Relaxed structures from a DFT study of Fe on Co's site at the basal ⟨a⟩ edge dislocation in Co (P63/mmc)

They can include metastable forms and reference structures, such as a clean host or a free molecule. Learned potentials proposed many of the starting structures, and made any amorphous part.

The defect in the dipole's cell (Co743Fe, net moment 1235.9 μB), relaxed in RPBE with the first 506 atoms held:
744
Lattice="39.1538 0 0 0.0682 24.4975 2.1788 0 0 8.7151" pbc="T T T"
Co 9.427 5.296 0.511
Co 12.111 5.293 0.528
Co 4.012 5.225 0.642
Co 6.728 5.303 0.561
Co 14.832 5.261 0.603
Co 38.115 0.956 0.746
Co 1.569 1.085 0.725
Co 4.181 1.202 0.7
Co 14.694 1.227 0.691
Co 6.795 1.272 0.68
Co 9.428 1.291 0.673
Co 12.07 1.279 0.676
Co 25.227 4.828 0.71
Co 27.77 4.785 0.712
Co 30.311 4.782 0.713
Co 32.853 4.818 0.712
Co 22.678 4.904 0.705
Co 35.397 4.888 0.71
Co 20.113 5.01 0.694
Co 37.952 4.985 0.704
Co 1.378 5.101 0.686
Co 17.511 5.135 0.667
Co 35.516 0.841 0.763
Co 5.88 9.446 0.857
Co 10.704 9.447 0.927
Co 8.297 9.457 0.914
Co 13.114 9.45 0.887
Co 8.098 3.301 1.234
Co 10.758 3.294 1.22
Co 2.815 3.167 1.345
Co 16.056 3.208 1.316
Co 5.452 3.277 1.287
Co 13.414 3.287 1.257
Co 31.605 2.765 1.446
Co 34.178 2.823 1.438
Co 36.756 2.914 1.421
Co 0.197 3.033 1.391
Co 18.688 3.068 1.37
Co 26.546 6.84 1.409
Co 29.05 6.818 1.407
Co 31.555 6.834 1.409
Co 24.046 6.899 1.417
Co 34.058 6.886 1.416
Co 21.556 6.989 1.432
Co 36.555 6.968 1.428
Co 39.034 7.077 1.449
Co 31.516 10.929 1.363
Co 33.972 10.98 1.388
Co 36.426 11.074 1.426
Co 36.335 15.195 1.408
Co 19.091 7.109 1.463
Co 2.326 7.209 1.496
Co 16.668 7.256 1.538
Co 38.873 11.199 1.466
Co 2.159 11.333 1.507
Co 16.831 11.371 1.524
Co 38.774 15.333 1.453
Co 2.073 15.455 1.482
Co 4.541 15.55 1.504
Co 7.018 15.61 1.521
Co 9.498 15.634 1.53
Co 11.977 15.621 1.527
Co 14.454 15.571 1.511
Co 4.726 7.351 1.606
Co 4.603 11.448 1.552
Co 7.053 11.51 1.598
Co 9.497 11.519 1.625
Co 11.937 11.513 1.614
Co 14.385 11.471 1.573
Co 7.105 7.394 1.748
Co 14.284 7.38 1.679
Co 9.499 7.357 1.81
Co 11.901 7.366 1.789
Co 8.084 5.301 2.708
Co 10.768 5.293 2.689
Co 13.466 5.29 2.739
Co 2.685 5.163 2.847
Co 16.184 5.202 2.819
Co 5.364 5.279 2.782
Co 24.104 8.946 2.848
Co 26.58 8.887 2.831
Co 29.059 8.865 2.824
Co 31.539 8.88 2.83
Co 34.017 8.931 2.846
Co 33.962 13.03 2.791
Co 36.408 13.135 2.837
Co 36.248 17.255 2.838
Co 36.815 0.895 2.934
Co 0.264 1.021 2.915
Co 2.875 1.147 2.892
Co 5.487 1.244 2.867
Co 16.001 1.18 2.883
Co 8.109 1.286 2.854
Co 10.75 1.288 2.852
Co 13.384 1.26 2.861
Co 26.499 4.802 2.89
Co 29.041 4.779 2.891
Co 31.582 4.795 2.891
Co 34.124 4.849 2.89
Co 23.953 4.862 2.887
Co 36.673 4.933 2.886
Co 0.084 5.042 2.875
Co 21.398 4.954 2.88
Co 18.818 5.07 2.862
Co 21.639 9.041 2.872
Co 36.488 9.019 2.867
Co 38.945 9.135 2.894
Co 19.189 9.169 2.905
Co 2.234 9.27 2.934
Co 38.848 13.268 2.879
Co 2.138 13.397 2.919
Co 16.854 13.429 2.932
Co 38.682 17.392 2.898
Co 2 17.507 2.923
Co 4.494 17.596 2.936
Co 14.507 17.618 2.94
Co 6.996 17.656 2.944
Co 9.501 17.681 2.947
Co 12.005 17.668 2.946
Co 1.774 21.559 2.94
Co 4.356 21.657 2.92
Co 6.929 21.723 2.91
Co 12.077 21.736 2.91
Co 14.652 21.68 2.919
Co 9.502 21.751 2.907
Co 34.22 0.796 2.95
Co 16.754 9.315 2.956
Co 4.665 9.403 2.997
Co 14.325 9.43 3.032
Co 4.591 13.5 2.958
Co 14.402 13.522 2.971
Co 7.047 13.562 2.987
Co 9.499 13.581 2.998
Co 11.949 13.57 2.994
Co 35.703 21.3 3.024
Co 38.328 21.434 2.974
Co 9.501 9.449 3.107
Co 7.091 9.462 3.068
Co 11.908 9.45 3.091
Co 6.774 3.299 3.437
Co 9.428 3.297 3.399
Co 12.088 3.293 3.412
Co 1.503 3.099 3.549
Co 17.375 3.14 3.523
Co 4.133 3.23 3.496
Co 14.736 3.26 3.465
Co 32.892 2.789 3.622
Co 35.466 2.864 3.609
Co 38.051 2.971 3.586
Co 27.798 6.824 3.586
Co 30.302 6.821 3.586
Co 22.799 6.94 3.602
Co 25.295 6.865 3.591
Co 32.807 6.855 3.591
Co 35.308 6.923 3.6
Co 20.319 7.046 3.622
Co 37.798 7.02 3.615
Co 1.109 7.141 3.646
Co 32.744 10.949 3.552
Co 35.2 11.022 3.585
Co 37.65 11.134 3.625
Co 35.12 15.127 3.555
Co 37.553 15.265 3.612
Co 0.845 15.397 3.647
Co 3.142 19.59 3.646
Co 5.689 19.667 3.643
Co 8.231 19.712 3.642
Co 10.772 19.718 3.642
Co 13.314 19.685 3.644
Co 36.955 23.383 3.635
Co 0.411 23.512 3.613
Co 3.012 23.633 3.595
Co 5.606 23.722 3.579
Co 13.402 23.739 3.573
Co 15.998 23.662 3.589
Co 8.2 23.768 3.565
Co 10.802 23.773 3.561
Co 17.873 7.18 3.671
Co 3.531 7.281 3.721
Co 0.939 11.266 3.665
Co 18.051 11.304 3.68
Co 3.38 11.396 3.708
Co 15.61 11.429 3.727
Co 3.305 15.506 3.672
Co 15.69 15.533 3.68
Co 5.779 15.585 3.692
Co 8.258 15.627 3.706
Co 10.738 15.632 3.709
Co 13.216 15.601 3.699
Co 37.147 19.369 3.677
Co 0.583 19.487 3.654
Co 34.343 23.275 3.661
Co 15.473 7.331 3.782
Co 5.828 11.487 3.755
Co 8.277 11.519 3.794
Co 10.717 11.517 3.803
Co 13.16 11.499 3.775
Co 5.916 7.396 3.861
Co 13.095 7.382 3.925
Co 8.299 7.373 3.97
Co 10.701 7.354 3.988
Co 6.728 5.302 4.919
Co 9.427 5.296 4.868
Co 12.111 5.294 4.886
Co 14.694 1.227 5.049
Co 6.795 1.272 5.037
Co 9.428 1.291 5.031
Co 12.07 1.279 5.034
Co 1.378 5.101 5.043
Co 17.511 5.135 5.024
Co 4.011 5.226 4.999
Co 14.831 5.261 4.96
Co 25.342 8.911 5.017
Co 27.82 8.871 5.004
Co 30.299 8.868 5.004
Co 32.779 8.901 5.016
Co 22.87 8.989 5.038
Co 35.254 8.971 5.035
Co 35.186 13.076 4.993
Co 37.628 13.2 5.037
Co 35.048 17.182 4.961
Co 35.516 0.841 5.121
Co 38.115 0.956 5.104
Co 1.569 1.085 5.083
Co 4.181 1.202 5.058
Co 25.227 4.828 5.067
Co 27.77 4.785 5.07
Co 30.311 4.782 5.07
Co 32.853 4.818 5.07
Co 22.678 4.904 5.063
Co 35.397 4.888 5.068
Co 20.113 5.01 5.052
Co 37.952 4.985 5.061
Co 20.412 9.102 5.065
Co 37.719 9.074 5.058
Co 1.014 9.201 5.09
Co 17.97 9.241 5.106
Co 3.45 9.34 5.14
Co 0.915 13.334 5.078
Co 3.363 13.453 5.117
Co 15.628 13.481 5.131
Co 37.459 17.326 5.054
Co 0.76 17.452 5.092
Co 3.245 17.555 5.109
Co 5.744 17.63 5.119
Co 13.257 17.647 5.123
Co 8.248 17.673 5.125
Co 10.753 17.679 5.126
Co 0.477 21.499 5.134
Co 3.067 21.612 5.108
Co 5.642 21.695 5.093
Co 8.215 21.742 5.087
Co 10.789 21.749 5.087
Co 13.364 21.713 5.092
Co 5.88 9.446 5.214
Co 15.539 9.382 5.171
Co 13.114 9.45 5.245
Co 5.819 13.536 5.153
Co 8.274 13.576 5.174
Co 10.724 13.579 5.176
Co 13.175 13.552 5.164
Co 37.018 21.367 5.176
Co 10.704 9.447 5.285
Co 8.297 9.457 5.272
Co 5.452 3.278 5.645
Co 8.099 3.301 5.591
Co 10.759 3.294 5.577
Co 13.414 3.287 5.615
Co 0.197 3.033 5.748
Co 18.688 3.068 5.727
Co 2.815 3.167 5.703
Co 16.056 3.208 5.674
Co 31.516 10.929 5.72
Co 33.972 10.98 5.746
Co 6.902 23.75 5.75
Co 9.5 23.775 5.739
Co 12.103 23.761 5.744
Co 31.605 2.765 5.803
Co 34.178 2.823 5.795
Co 36.756 2.914 5.778
Co 26.546 6.84 5.767
Co 29.05 6.818 5.765
Co 31.555 6.834 5.767
Co 24.046 6.899 5.774
Co 34.058 6.886 5.774
Co 21.556 6.989 5.789
Co 36.555 6.968 5.786
Co 19.091 7.109 5.82
Co 39.034 7.077 5.806
Co 36.426 11.074 5.784
Co 38.873 11.199 5.823
Co 36.335 15.195 5.766
Co 38.774 15.333 5.81
Co 2.073 15.455 5.839
Co 38.447 19.429 5.842
Co 1.865 19.542 5.828
Co 4.416 19.633 5.823
Co 6.96 19.694 5.821
Co 9.501 19.72 5.82
Co 12.043 19.706 5.822
Co 14.587 19.655 5.824
Co 35.649 23.324 5.827
Co 38.261 23.447 5.803
Co 1.712 23.575 5.783
Co 4.309 23.683 5.766
Co 14.7 23.706 5.76
Co 2.326 7.209 5.854
Co 16.668 7.256 5.895
Co 2.159 11.333 5.865
Co 4.603 11.448 5.91
Co 16.831 11.371 5.882
Co 14.385 11.471 5.93
Co 4.541 15.55 5.861
Co 7.018 15.61 5.879
Co 9.498 15.634 5.888
Co 11.977 15.621 5.884
Co 14.454 15.571 5.869
Co 35.831 19.305 5.878
Co 4.726 7.352 5.964
Co 14.284 7.38 6.036
Co 7.053 11.51 5.956
Co 9.497 11.519 5.982
Co 11.937 11.513 5.972
Co 7.105 7.393 6.106
Co 11.901 7.366 6.147
Co 9.498 7.357 6.167
Co 10.768 5.293 7.047
Co 5.364 5.28 7.14
Co 8.084 5.301 7.065
Co 13.467 5.29 7.097
Co 33.962 13.03 7.148
Co 2.875 1.147 7.249
Co 5.487 1.244 7.225
Co 16.001 1.18 7.24
Co 8.109 1.286 7.211
Co 10.75 1.288 7.21
Co 13.385 1.26 7.218
Co 26.499 4.802 7.247
Co 29.041 4.779 7.249
Co 31.582 4.795 7.249
Co 34.124 4.849 7.248
Co 23.953 4.862 7.244
Co 36.673 4.933 7.244
Co 0.084 5.042 7.233
Co 21.398 4.954 7.237
Co 18.818 5.07 7.22
Co 2.685 5.163 7.205
Co 16.184 5.202 7.176
Co 24.104 8.946 7.205
Co 26.58 8.887 7.188
Co 29.059 8.865 7.181
Co 31.539 8.88 7.188
Co 34.017 8.931 7.204
Co 21.639 9.041 7.229
Co 36.488 9.019 7.225
Co 36.408 13.135 7.194
Co 38.848 13.268 7.237
Co 36.248 17.255 7.195
Co 34.22 0.796 7.308
Co 36.815 0.895 7.292
Co 0.264 1.021 7.273
Co 38.945 9.135 7.252
Co 19.189 9.169 7.262
Co 2.234 9.27 7.291
Co 16.754 9.314 7.314
Co 2.138 13.397 7.276
Co 16.854 13.429 7.289
Co 4.591 13.5 7.315
Co 14.402 13.522 7.328
Co 7.047 13.562 7.345
Co 38.682 17.392 7.256
Co 2 17.507 7.28
Co 4.494 17.596 7.293
Co 14.507 17.618 7.297
Co 6.996 17.656 7.302
Co 9.501 17.681 7.305
Co 12.005 17.668 7.304
Co 38.328 21.434 7.332
Co 1.774 21.558 7.298
Co 4.356 21.658 7.278
Co 6.929 21.723 7.268
Co 12.077 21.736 7.267
Co 14.652 21.68 7.276
Co 9.502 21.751 7.265
Co 4.665 9.403 7.354
Co 14.325 9.43 7.389
Co 7.091 9.461 7.426
Co 11.908 9.45 7.449
Co 9.499 13.581 7.356
Co 11.949 13.57 7.351
Co 35.703 21.3 7.382
Co 9.501 9.449 7.464
Co 6.773 3.299 7.794
Co 9.428 3.296 7.756
Co 12.088 3.293 7.769
Co 14.736 3.26 7.823
Co 38.051 2.971 7.944
Co 1.503 3.099 7.906
Co 17.375 3.14 7.881
Co 4.133 3.23 7.853
Co 27.798 6.824 7.944
Co 30.302 6.821 7.944
Co 25.295 6.865 7.948
Co 32.807 6.855 7.948
Co 32.744 10.949 7.909
Co 35.2 11.022 7.943
Co 35.12 15.127 7.912
Co 5.605 23.722 7.937
Co 13.402 23.739 7.93
Co 15.998 23.662 7.947
Co 8.2 23.768 7.922
Co 10.802 23.773 7.919
Co 32.892 2.789 7.979
Co 35.466 2.864 7.967
Co 22.799 6.94 7.959
Co 35.308 6.923 7.958
Co 20.319 7.046 7.98
Co 37.798 7.02 7.973
Co 1.109 7.141 8.003
Co 17.873 7.18 8.028
Co 37.65 11.134 7.982
Co 0.939 11.266 8.022
Co 18.051 11.304 8.037
Co 37.553 15.265 7.969
Co 0.845 15.397 8.005
Co 3.305 15.506 8.03
Co 15.69 15.532 8.037
Co 5.779 15.585 8.049
Co 37.147 19.368 8.035
Co 0.583 19.487 8.012
Co 3.142 19.59 8.003
Co 5.689 19.667 8
Co 8.231 19.712 7.999
Co 10.772 19.718 8
Co 13.314 19.685 8.001
Co 34.343 23.275 8.018
Co 36.955 23.383 7.993
Co 0.411 23.512 7.971
Co 3.012 23.633 7.953
Co 3.531 7.281 8.078
Co 15.473 7.33 8.139
Co 3.38 11.396 8.066
Co 15.61 11.429 8.085
Co 5.828 11.487 8.112
Co 13.16 11.5 8.132
Co 8.258 15.627 8.063
Co 10.738 15.632 8.067
Co 13.216 15.601 8.056
Co 5.916 7.397 8.218
Co 8.276 11.519 8.152
Co 10.717 11.517 8.16
Co 8.298 7.372 8.327
Co 10.701 7.354 8.346
Co 13.095 7.382 8.282
Co 35.186 13.076 9.35
Co 35.048 17.182 9.318
Co 25.342 8.911 9.374
Co 27.82 8.871 9.362
Co 30.299 8.868 9.361
Co 32.779 8.901 9.373
Co 22.87 8.989 9.395
Co 35.254 8.971 9.392
Co 20.412 9.102 9.423
Co 37.719 9.074 9.416
Co 1.014 9.201 9.448
Co 37.628 13.2 9.395
Co 0.915 13.334 9.435
Co 37.459 17.326 9.411
Co 0.76 17.452 9.449
Co 5.642 21.695 9.45
Co 8.215 21.742 9.444
Co 10.789 21.749 9.444
Co 13.364 21.713 9.449
Co 17.97 9.241 9.464
Co 3.45 9.34 9.498
Co 15.539 9.382 9.529
Co 3.363 13.453 9.475
Co 5.819 13.536 9.511
Co 15.628 13.481 9.489
Co 8.274 13.576 9.531
Co 10.724 13.579 9.534
Co 13.175 13.551 9.521
Co 3.245 17.555 9.466
Co 5.744 17.63 9.477
Co 13.257 17.647 9.48
Co 8.248 17.673 9.482
Co 10.753 17.679 9.484
Co 37.018 21.367 9.533
Co 0.477 21.499 9.492
Co 3.066 21.612 9.465
Co 1.712 23.575 10.14
Co 4.309 23.683 10.124
Co 6.902 23.75 10.108
Co 14.7 23.706 10.117
Co 9.5 23.776 10.097
Co 12.103 23.761 10.102
Co 35.831 19.305 10.236
Co 38.447 19.429 10.2
Co 1.865 19.542 10.185
Co 4.416 19.632 10.18
Co 6.96 19.694 10.178
Co 9.501 19.72 10.178
Co 12.043 19.706 10.179
Co 14.587 19.655 10.181
Co 35.649 23.324 10.184
Co 38.261 23.447 10.16
Co 19.925 0.986 0.743
Co 17.309 1.12 0.718
Co 27.726 0.733 0.794
Co 30.328 0.728 0.793
Co 25.127 0.774 0.779
Co 32.924 0.763 0.779
Co 22.531 0.863 0.762
Co 29.032 2.749 1.447
Co 23.881 2.838 1.433
Co 26.456 2.773 1.444
Co 21.295 2.939 1.409
Co 26.615 10.937 1.363
Co 29.065 10.919 1.355
Co 24.162 10.995 1.391
Co 21.711 11.098 1.433
Co 21.813 15.215 1.411
Co 19.269 11.233 1.478
Co 19.376 15.362 1.458
Co 16.922 15.484 1.489
Co 29.074 17.145 2.543
Co 26.672 17.122 2.576
Co 31.475 17.114 2.583
Co 26.628 12.991 2.745
Co 29.069 12.981 2.727
Co 31.511 12.982 2.746
Co 24.282 17.135 2.707
Co 33.856 17.119 2.711
Co 24.178 13.045 2.79
Co 21.735 13.158 2.84
Co 21.898 17.28 2.838
Co 21.229 0.92 2.931
Co 18.618 1.054 2.909
Co 19.297 13.299 2.886
Co 19.468 17.42 2.901
Co 16.998 17.534 2.927
Co 17.235 21.588 2.939
Co 26.425 0.748 2.967
Co 29.028 0.725 2.974
Co 31.628 0.74 2.966
Co 23.83 0.813 2.951
Co 22.469 21.318 3.025
Co 19.836 21.464 2.975
Co 25.106 21.232 3.091
Co 27.755 21.205 3.129
Co 30.418 21.201 3.127
Co 33.066 21.208 3.081
Co 30.276 15.045 3.431
Co 27.869 15.053 3.429
Co 27.841 10.924 3.536
Co 30.29 10.92 3.536
Co 32.69 15.042 3.481
Co 25.457 15.053 3.478
Co 25.169 2.801 3.619
Co 27.745 2.756 3.625
Co 30.319 2.752 3.626
Co 22.59 2.884 3.601
Co 19.995 3 3.57
Co 22.936 11.041 3.589
Co 25.389 10.96 3.553
Co 20.49 11.163 3.634
Co 23.029 15.146 3.555
Co 20.596 15.292 3.616
Co 15.861 19.616 3.647
Co 21.216 23.408 3.631
Co 18.601 23.545 3.608
Co 18.151 15.427 3.654
Co 34.493 19.244 3.731
Co 23.664 19.259 3.747
Co 21.01 19.396 3.681
Co 18.421 19.517 3.656
Co 26.456 23.233 3.678
Co 29.092 23.209 3.682
Co 31.729 23.22 3.678
Co 23.831 23.295 3.661
Co 26.424 19.199 3.832
Co 31.774 19.195 3.811
Co 29.095 19.204 3.853
Co 27.873 17.14 4.728
Co 30.279 17.135 4.731
Co 25.479 17.114 4.807
Co 32.667 17.099 4.817
Co 25.404 13.01 4.945
Co 27.849 12.984 4.911
Co 30.289 12.979 4.912
Co 32.736 12.998 4.946
Co 22.955 13.095 4.994
Co 20.515 13.227 5.042
Co 23.098 17.196 4.961
Co 30.329 0.728 5.149
Co 25.127 0.775 5.138
Co 32.925 0.763 5.137
Co 22.53 0.862 5.12
Co 19.924 0.986 5.1
Co 17.309 1.12 5.075
Co 18.076 13.367 5.088
Co 20.691 17.352 5.055
Co 18.238 17.481 5.095
Co 15.754 17.58 5.113
Co 18.532 21.529 5.133
Co 15.942 21.638 5.106
Co 27.727 0.733 5.151
Co 34.386 21.243 5.23
Co 23.787 21.259 5.242
Co 21.148 21.393 5.177
Co 26.429 21.211 5.297
Co 29.089 21.207 5.313
Co 31.746 21.198 5.286
Co 26.665 15.047 5.627
Co 31.482 15.038 5.63
Co 29.073 15.052 5.603
Co 26.615 10.937 5.721
Co 29.065 10.919 5.713
Co 24.162 10.995 5.748
Co 24.244 15.085 5.694
Co 33.904 15.071 5.696
Co 29.032 2.75 5.805
Co 23.881 2.837 5.79
Co 26.457 2.773 5.801
Co 21.295 2.938 5.766
Co 21.711 11.098 5.79
Co 19.269 11.232 5.835
Co 21.813 15.216 5.768
Co 19.375 15.362 5.816
Co 16.922 15.484 5.846
Co 19.71 19.458 5.844
Co 17.138 19.57 5.83
Co 33.038 23.241 5.85
Co 22.523 23.346 5.824
Co 19.907 23.477 5.797
Co 17.298 23.607 5.777
Co 22.329 19.326 5.881
Co 27.772 23.218 5.86
Co 30.414 23.211 5.86
Co 25.141 23.251 5.85
Co 25.042 19.219 5.959
Co 27.75 19.206 6.018
Co 30.43 19.201 6.017
Co 33.134 19.203 5.952
Co 26.671 17.125 6.932
Co 29.074 17.147 6.9
Co 31.475 17.114 6.941
Co 24.179 13.045 7.148
Co 26.628 12.992 7.103
Co 29.069 12.981 7.085
Co 31.511 12.982 7.104
Co 24.29 17.134 7.059
Co 33.856 17.119 7.068
Co 21.735 13.157 7.197
Co 19.297 13.299 7.244
Co 21.9 17.276 7.194
Co 26.426 0.747 7.323
Co 29.029 0.728 7.331
Co 31.628 0.741 7.323
Co 23.829 0.811 7.307
Co 21.228 0.922 7.288
Co 18.617 1.054 7.267
Co 19.469 17.42 7.258
Co 16.998 17.534 7.284
Co 19.834 21.464 7.33
Co 17.234 21.588 7.296
Co 33.067 21.208 7.439
Co 22.46 21.321 7.384
Co 25.109 21.211 7.462
Co 27.767 21.209 7.486
Co 30.422 21.204 7.483
Co 30.277 15.046 7.789
Co 32.691 15.042 7.838
Co 25.457 15.054 7.836
Co 27.87 15.053 7.788
Co 19.995 3.001 7.928
Co 27.841 10.924 7.894
Co 30.29 10.92 7.893
Co 22.936 11.041 7.947
Co 25.389 10.96 7.911
Co 23.028 15.143 7.912
Co 25.169 2.801 7.976
Co 27.744 2.756 7.982
Co 30.32 2.753 7.984
Co 22.59 2.883 7.959
Co 20.489 11.162 7.991
Co 20.596 15.291 7.973
Co 18.151 15.427 8.011
Co 21.008 19.395 8.035
Co 18.421 19.517 8.014
Co 15.861 19.616 8.005
Co 26.455 23.229 8.033
Co 29.094 23.213 8.04
Co 31.729 23.221 8.036
Co 23.831 23.294 8.014
Co 21.214 23.409 7.989
Co 18.601 23.545 7.965
Co 34.493 19.244 8.088
Co 23.661 19.252 8.085
Co 26.431 19.205 8.163
Co 29.095 19.208 8.202
Co 31.774 19.196 8.169
Co 27.869 17.146 9.086
Co 30.277 17.134 9.088
Co 25.475 17.113 9.158
Co 32.666 17.1 9.174
Co 25.404 13.009 9.303
Co 27.849 12.984 9.268
Co 30.289 12.979 9.269
Co 32.736 12.998 9.303
Co 23.1 17.194 9.315
Co 22.955 13.095 9.352
Co 20.515 13.227 9.399
Co 18.076 13.367 9.445
Co 20.69 17.351 9.411
Co 18.238 17.481 9.452
Co 15.754 17.58 9.47
Co 21.142 21.393 9.533
Co 18.532 21.529 9.491
Co 15.942 21.638 9.463
Co 26.447 21.224 9.647
Co 31.745 21.198 9.645
Co 34.386 21.243 9.588
Co 23.769 21.28 9.59
Co 29.095 21.21 9.668
Co 26.665 15.048 9.986
Co 31.481 15.038 9.987
Co 29.072 15.053 9.959
Co 24.245 15.086 10.052
Co 33.904 15.072 10.053
Co 17.298 23.608 10.134
Co 22.317 19.322 10.236
Co 19.712 19.458 10.202
Co 17.138 19.57 10.187
Co 25.141 23.246 10.208
Co 27.776 23.221 10.218
Co 30.415 23.214 10.219
Co 33.039 23.24 10.208
Co 22.52 23.348 10.182
Co 19.906 23.478 10.155
Fe 25.064 19.226 10.32
Co 33.134 19.204 10.309
Co 27.788 19.205 10.382
Co 30.426 19.2 10.374
